Relaxed structures from a DFT study of a free-standing (110) film of 16 cation layers cut from rock salt (Fm-3m) AlN; bare

They can include metastable forms, forms that only their symmetry keeps from distorting, and reference structures, such as a clean host or a free molecule. Many lattices were held, and may come from another functional. Learned potentials proposed many of the starting structures, and made any amorphous part.

A film (16 Al and 16 N atoms), relaxed in r2SCAN+rVV10:
32
Lattice="2.8496 0 0 0 4.0299 0 0 0 35.3" pbc="T T F"
N 1.421 4.029 7.001
Al 1.421 2.014 7.09
Al 2.846 4.029 8.292
N 2.846 2.014 8.369
Al 1.421 2.014 9.845
N 1.421 4.029 9.82
N 2.846 2.014 11.232
Al 2.846 4.029 11.219
Al 1.422 2.014 12.668
N 1.422 4.029 12.663
N 2.847 2.014 14.085
Al 2.847 4.029 14.083
Al 1.422 2.014 15.513
N 1.422 4.029 15.512
N 2.847 2.014 16.937
Al 2.847 4.029 16.936
Al 1.423 2.014 18.364
N 1.423 4.029 18.363
Al 2.848 0 19.786
N 2.848 2.015 19.788
N 1.423 0 21.214
Al 1.423 2.015 21.217
Al 2.848 0 22.632
N 2.848 2.015 22.637
N 1.423 0 24.067
Al 1.423 2.015 24.081
Al 2.848 0 25.455
N 2.848 2.015 25.48
N 1.423 0 26.931
Al 1.423 2.015 27.008
Al 2.848 0 28.21
N 2.848 2.015 28.299
